Relaxed structures: GaAs0.5Sb0.5/AlAs0.125Sb0.875 on InAs(001)

Each layer is strained to the substrate's lattice, and an alloy is one quasirandom cell.

A superlattice of the two layers (Al24As18Ga24Sb30), relaxed in r2SCAN:
96
Lattice="8.6069 0 0 0 8.6069 0 0 0 35.3947" pbc="T T T"
Ga 4.308 0.076 0.749
Ga 4.368 4.206 0.654
Ga 8.54 4.266 0.694
Ga 8.6 0.038 0.797
As 2.149 0.041 2.124
As 6.453 0.031 2.112
As 6.454 4.265 2.07
Sb 2.15 4.276 2.151
Ga 6.503 6.454 3.398
Ga 6.464 2.144 3.487
Ga 2.077 6.578 3.509
Ga 2.145 2.044 3.599
As 8.562 6.488 4.837
As 4.338 2.113 4.885
As 8.574 2.123 4.878
Sb 4.325 6.479 4.931
Ga 8.595 4.306 6.163
Ga 8.501 0.003 6.259
Ga 4.307 4.172 6.28
Ga 4.418 0.118 6.377
Sb 2.123 0.028 7.765
As 6.495 0.046 7.752
Sb 2.114 4.264 7.759
Sb 6.487 4.284 7.76
Ga 6.468 6.586 9.138
Ga 6.56 2.05 9.244
Ga 2.155 6.449 9.253
Ga 2.021 2.144 9.356
Sb 4.332 2.125 10.74
As 8.555 2.117 10.741
Sb 4.353 6.486 10.737
Sb 8.572 6.48 10.732
Ga 8.483 4.191 12.128
Ga 8.599 0.103 12.218
Ga 4.453 4.303 12.238
Ga 4.309 0.004 12.324
As 2.111 0.031 13.606
As 6.497 0.023 13.619
Sb 2.124 4.285 13.558
As 6.51 4.277 13.664
Ga 2.144 2.073 15.038
Ga 6.478 2.111 15.031
Ga 2.021 6.547 14.966
Ga 6.584 6.49 14.965
As 0.018 2.118 16.404
As 4.297 2.105 16.372
As 0.013 6.494 16.447
Sb 4.293 6.486 16.354
Al 4.296 4.188 17.721
Al 0.014 4.273 17.704
Al 0.085 0.04 17.822
Al 4.219 0.1 17.848
Sb 6.452 0.041 19.304
As 2.157 0.05 19.277
Sb 2.159 4.273 19.279
Sb 6.452 4.259 19.266
Al 2.164 6.569 20.675
Al 2.229 2.058 20.803
Al 6.449 6.449 20.772
Al 6.362 2.153 20.903
Sb 0.016 2.139 22.327
As 4.274 2.135 22.296
Sb 0.026 6.469 22.283
Sb 4.281 6.466 22.293
Al 4.301 0.102 23.769
Al 4.284 4.197 23.752
Al 0.016 4.31 23.852
Al 8.606 8.6 23.872
Sb 2.176 0.012 25.383
Sb 6.428 0.013 25.383
Sb 2.176 4.29 25.382
Sb 6.43 4.29 25.383
Al 2.169 6.452 26.933
Al 6.455 2.137 26.977
Al 2.154 2.154 26.951
Al 6.437 6.471 26.958
Sb 0.021 2.134 28.527
Sb 4.286 2.134 28.529
Sb 0.019 6.473 28.529
Sb 4.285 6.474 28.526
Al 4.3 4.307 30.05
Al 0.12 0.017 30.147
Al 0.006 4.289 30.076
Al 4.192 8.604 30.123
As 2.176 0.021 31.617
Sb 6.441 0.018 31.567
Sb 2.171 4.29 31.63
Sb 6.438 4.281 31.626
Al 2.269 2.05 33.129
Al 6.459 6.484 33.112
Al 2.157 6.567 33.05
Al 6.325 2.115 33.191
Sb 0.001 2.113 34.576
As 4.291 2.106 34.635
Sb 0.012 6.492 34.644
Sb 4.299 6.481 34.633
